Relaxed point defects in NdPt3Si (P4mm)

Each is one defect in a periodic cell, named by the atoms that it adds and removes. Nearby atoms may have rearranged, and its site needn't be the most stable one. Unless it was free, the lattice is the bulk crystal's, which may come from another functional.

One interstitial H atom (HNd2Pt6Si2), relaxed in r2SCAN with the lattice free:
11
Lattice="-4.0757 -4.1047 0 -8.1513 0 0 20.3784 0 -5.5378" pbc="T T T"
Nd 10.113 -2.126 -4.669
Nd 14.188 -1.872 -4.669
Si -0.13 -4.051 -3.223
Si 4.053 -4.051 -3.223
Pt 1.961 -4.051 -2.054
Pt -0.076 -1.999 -2.007
Pt 3.999 -1.999 -2.007
Pt -2.114 -4.051 -1.862
H -6.19 -4.051 -0.152
Pt -8.139 -4.051 -0.004
Pt -4.241 -4.051 -0.004
